Relaxed structures: P63/mmc MoS2(0001) on I-42d CuInSe2(110)

11 cells of MoS2(0001) on 2 of CuInSe2(110), with [5-4-10] along [1-10]; the film is strained by +2.8% and −3.8% in the plane and +1.0% along its normal. The learned potential PET-MAD placed the film on the substrate, for up to three pairs of terminations. DFT then relaxed up to 6 Å on each side of the interface, with the rest of the substrate held and the rest of the film rigid, and the same atoms of each slab alone.

The interface (22 Cu, 22 In, 44 Mo, 88 S and 44 Se atoms), relaxed in r2SCAN+rVV10:
220
Lattice="4.7131 6.689 0 -9.4933 6.689 0 0 0 60.48" pbc="T T F"
Se -6.941 7.616 7.418
Se 0.162 7.616 7.418
Se -2.388 4.078 7.585
Se -4.778 10.767 7.585
In -9.012 6.515 8.289
In -1.908 6.515 8.289
Cu -6.826 9.763 8.306
Cu 0.277 9.763 8.306
Cu -6.184 6.815 9.527
Cu 0.919 6.815 9.527
Se -5.91 4.343 9.63
Se 1.193 4.343 9.63
In -1.187 3.265 9.732
In -3.577 9.954 9.732
Se -3.761 7.378 9.862
Se 3.342 7.378 9.862
Se -7.209 7.451 11.631
Se -0.106 7.451 11.631
Cu -2.399 6.683 11.738
Cu 4.705 6.683 11.738
In -4.744 3.377 11.754
In 2.359 3.377 11.754
Se -2.302 4.273 11.888
Se -4.692 10.962 11.888
Se -1.115 0.937 13.679
Se -3.506 7.626 13.679
Cu -1.195 3.345 13.802
In -5.942 6.689 13.802
In 1.161 6.689 13.802
Cu -3.585 10.034 13.802
Se 1.099 4.08 13.926
Se -1.291 10.769 13.926
Se -2.453 4.08 15.725
Se -4.843 10.769 15.725
In 0 0 15.848
Cu -4.747 3.344 15.848
Cu 2.357 3.344 15.848
In -2.39 6.689 15.848
Se -7.057 7.626 15.972
Se 0.046 7.626 15.972
Se -5.862 4.282 17.77
Se 1.241 4.282 17.77
In -1.195 3.345 17.894
Cu -5.942 6.689 17.894
Cu 1.161 6.689 17.894
In -3.585 10.034 17.894
Se -3.648 7.424 18.017
Se 3.455 7.424 18.017
Se -7.199 7.424 19.816
Se -0.096 7.424 19.816
Cu 0 0 19.939
In -4.747 3.344 19.939
In 2.357 3.344 19.939
Cu -2.39 6.689 19.939
Se -2.31 4.282 20.063
Se -4.701 10.971 20.063
Se -1.115 0.937 21.861
Se -3.506 7.626 21.861
Cu -1.195 3.345 21.985
In -5.942 6.689 21.985
In 1.161 6.689 21.985
Cu -3.585 10.034 21.985
Se 1.099 4.08 22.109
Se -1.291 10.769 22.109
Se -2.445 4.056 23.902
Se -4.857 10.771 23.877
Cu -4.744 3.345 24.042
In -2.412 6.66 24.019
In 4.684 6.684 24.033
Cu 2.341 3.361 24.057
Se -7.091 7.636 24.146
Se 0.016 7.62 24.154
Se -5.861 4.368 25.918
Se 1.25 4.354 25.964
In -3.536 10.041 26.011
In -1.147 3.357 26.074
Se -3.751 7.441 26.124
Cu -6.121 6.802 26.206
Cu 0.98 6.795 26.223
Se 3.348 7.436 26.157
Cu -2.085 6.526 27.481
Cu -4.516 13.117 27.495
In -6.868 9.621 27.637
In 0.232 9.699 27.629
Se -2.312 4.288 28.2
Se -4.671 10.868 28.187
Se -7.203 7.22 28.266
Se -0.068 7.303 28.281
S 0.29 0.619 31.372
S -1.862 3.035 31.381
S 1.15 3.659 31.363
S -4.031 5.487 31.358
S -1.016 6.084 31.367
S 2.002 6.697 31.369
S -6.174 7.931 31.387
S -3.181 8.531 31.361
S -0.164 9.143 31.363
S -5.348 10.959 31.402
S -2.329 11.572 31.362
Mo -1.421 1.243 32.94
Mo -3.579 3.681 32.925
Mo -0.572 4.283 32.927
Mo 2.436 4.898 32.942
Mo -5.742 6.116 32.926
Mo -2.731 6.721 32.919
Mo 0.28 7.327 32.916
Mo -7.9 8.542 32.93
Mo -4.887 9.156 32.947
Mo -1.88 9.763 32.922
Mo -4.04 12.196 32.933
S 0.299 0.62 34.494
S -1.869 3.054 34.491
S 1.14 3.656 34.49
S -4.024 5.487 34.48
S -1.016 6.094 34.478
S 1.985 6.704 34.492
S -6.186 7.915 34.495
S -3.164 8.523 34.487
S -0.164 9.133 34.477
S -5.336 10.965 34.501
S -2.321 11.566 34.485
S -1.424 1.294 37.607
S -3.585 3.726 37.607
S -0.573 4.334 37.607
S 2.438 4.942 37.607
S -5.745 6.159 37.607
S -2.734 6.767 37.607
S 0.278 7.375 37.607
S -7.906 8.591 37.607
S -4.894 9.199 37.607
S -1.883 9.807 37.607
S -4.044 12.239 37.607
Mo 0.29 0.669 39.167
Mo -1.87 3.102 39.167
Mo 1.141 3.71 39.167
Mo -4.031 5.534 39.167
Mo -1.019 6.142 39.167
Mo 1.992 6.75 39.167
Mo -6.191 7.967 39.167
Mo -3.18 8.575 39.167
Mo -0.168 9.183 39.167
Mo -5.341 11.007 39.167
Mo -2.329 11.615 39.167
S -1.425 1.293 40.728
S -3.586 3.725 40.728
S -0.574 4.333 40.728
S 2.437 4.942 40.728
S -5.746 6.158 40.728
S -2.735 6.766 40.728
S 0.277 7.374 40.728
S -7.907 8.59 40.728
S -4.895 9.198 40.728
S -1.884 9.806 40.728
S -4.045 12.239 40.728
S 0.298 0.67 43.869
S -1.863 3.102 43.869
S 1.149 3.71 43.869
S -4.023 5.535 43.869
S -1.012 6.143 43.869
S 2 6.751 43.869
S -6.184 7.967 43.869
S -3.172 8.575 43.869
S -0.161 9.183 43.869
S -5.333 11.007 43.869
S -2.321 11.616 43.869
Mo -1.417 1.294 45.429
Mo -3.578 3.726 45.429
Mo -0.566 4.335 45.429
Mo 2.445 4.943 45.429
Mo -5.739 6.159 45.429
Mo -2.727 6.767 45.429
Mo 0.284 7.375 45.429
Mo -7.899 8.591 45.429
Mo -4.888 9.199 45.429
Mo -1.876 9.807 45.429
Mo -4.037 12.24 45.429
S 0.299 0.67 46.989
S -1.862 3.102 46.989
S 1.149 3.71 46.989
S -4.023 5.535 46.989
S -1.011 6.143 46.989
S 2 6.751 46.989
S -6.183 7.967 46.989
S -3.172 8.575 46.989
S -0.16 9.183 46.989
S -5.332 11.008 46.989
S -2.321 11.616 46.989
S -1.395 1.308 50.038
S -3.555 3.74 50.038
S -0.544 4.348 50.038
S 2.467 4.956 50.038
S -5.716 6.172 50.038
S -2.705 6.78 50.038
S 0.307 7.389 50.038
S -7.877 8.605 50.038
S -4.865 9.213 50.038
S -1.854 9.821 50.038
S -4.014 12.253 50.038
Mo 0.317 0.681 51.598
Mo -1.843 3.114 51.598
Mo 1.168 3.722 51.598
Mo -4.004 5.546 51.598
Mo -0.992 6.154 51.598
Mo 2.019 6.762 51.598
Mo -6.164 7.979 51.598
Mo -3.153 8.587 51.598
Mo -0.142 9.195 51.598
Mo -5.314 11.019 51.598
Mo -2.302 11.627 51.598
S -1.397 1.306 53.158
S -3.558 3.738 53.158
S -0.546 4.346 53.158
S 2.465 4.955 53.158
S -5.719 6.171 53.158
S -2.707 6.779 53.158
S 0.304 7.387 53.158
S -7.879 8.603 53.158
S -4.868 9.211 53.158
S -1.856 9.819 53.158
S -4.017 12.252 53.158

The strained slab of P63/mmc MoS2(0001) alone (44 Mo and 88 S atoms), relaxed in r2SCAN+rVV10:
132
Lattice="4.7131 6.689 0 -9.4933 6.689 0 0 0 35.84" pbc="T T F"
S 0.286 0.616 7.062
S -1.874 3.049 7.062
S 1.137 3.657 7.061
S -4.035 5.481 7.061
S -1.024 6.089 7.062
S 1.987 6.697 7.063
S -6.196 7.914 7.061
S -3.185 8.521 7.061
S -0.172 9.129 7.063
S -5.344 10.954 7.062
S -2.333 11.562 7.061
Mo -1.431 1.24 8.621
Mo -3.591 3.673 8.621
Mo -0.58 4.281 8.621
Mo 2.432 4.889 8.621
Mo -5.752 6.105 8.621
Mo -2.741 6.713 8.621
Mo 0.27 7.321 8.622
Mo -7.913 8.538 8.621
Mo -4.902 9.145 8.621
Mo -1.89 9.753 8.62
Mo -4.05 12.186 8.621
S 0.285 0.616 10.179
S -1.876 3.047 10.18
S 1.135 3.656 10.18
S -4.037 5.48 10.18
S -1.026 6.088 10.181
S 1.986 6.696 10.18
S -6.197 7.912 10.18
S -3.186 8.521 10.179
S -0.175 9.129 10.18
S -5.346 10.953 10.18
S -2.335 11.561 10.179
S -1.407 1.264 13.228
S -3.567 3.696 13.228
S -0.556 4.305 13.228
S 2.455 4.913 13.228
S -5.728 6.129 13.228
S -2.717 6.737 13.228
S 0.295 7.345 13.228
S -7.889 8.561 13.228
S -4.877 9.169 13.228
S -1.866 9.777 13.228
S -4.026 12.21 13.228
Mo 0.308 0.64 14.788
Mo -1.853 3.072 14.788
Mo 1.159 3.68 14.788
Mo -4.013 5.505 14.788
Mo -1.002 6.113 14.788
Mo 2.009 6.721 14.788
Mo -6.174 7.937 14.788
Mo -3.163 8.545 14.788
Mo -0.151 9.153 14.788
Mo -5.323 10.977 14.788
Mo -2.312 11.585 14.788
S -1.408 1.263 16.349
S -3.568 3.696 16.349
S -0.557 4.304 16.349
S 2.455 4.912 16.349
S -5.729 6.128 16.349
S -2.717 6.736 16.349
S 0.294 7.344 16.349
S -7.89 8.56 16.349
S -4.878 9.169 16.349
S -1.867 9.777 16.349
S -4.027 12.209 16.349
S 0.315 0.64 19.49
S -1.845 3.072 19.49
S 1.166 3.681 19.49
S -4.006 5.505 19.49
S -0.994 6.113 19.49
S 2.017 6.721 19.49
S -6.166 7.937 19.49
S -3.155 8.545 19.49
S -0.143 9.153 19.49
S -5.316 10.978 19.49
S -2.304 11.586 19.49
Mo -1.4 1.264 21.05
Mo -3.561 3.697 21.05
Mo -0.549 4.305 21.05
Mo 2.462 4.913 21.05
Mo -5.721 6.129 21.05
Mo -2.71 6.737 21.05
Mo 0.302 7.345 21.05
Mo -7.882 8.561 21.05
Mo -4.87 9.169 21.05
Mo -1.859 9.778 21.05
Mo -4.019 12.21 21.05
S 0.316 0.64 22.61
S -1.845 3.073 22.61
S 1.167 3.681 22.61
S -4.005 5.505 22.61
S -0.994 6.113 22.61
S 2.018 6.721 22.61
S -6.166 7.938 22.61
S -3.154 8.546 22.61
S -0.143 9.154 22.61
S -5.315 10.978 22.61
S -2.304 11.586 22.61
S -1.378 1.278 25.658
S -3.538 3.71 25.658
S -0.527 4.318 25.658
S 2.485 4.926 25.658
S -5.699 6.143 25.658
S -2.687 6.751 25.658
S 0.324 7.359 25.658
S -7.859 8.575 25.658
S -4.848 9.183 25.658
S -1.837 9.791 25.658
S -3.997 12.224 25.658
Mo 0.335 0.652 27.218
Mo -1.826 3.084 27.218
Mo 1.186 3.692 27.218
Mo -3.986 5.516 27.218
Mo -0.975 6.125 27.218
Mo 2.036 6.733 27.218
Mo -6.147 7.949 27.218
Mo -3.136 8.557 27.218
Mo -0.124 9.165 27.218
Mo -5.296 10.989 27.218
Mo -2.285 11.597 27.218
S -1.38 1.276 28.779
S -3.541 3.709 28.779
S -0.529 4.317 28.779
S 2.482 4.925 28.779
S -5.701 6.141 28.779
S -2.69 6.749 28.779
S 0.322 7.357 28.779
S -7.862 8.573 28.779
S -4.851 9.181 28.779
S -1.839 9.79 28.779
S -4 12.222 28.779
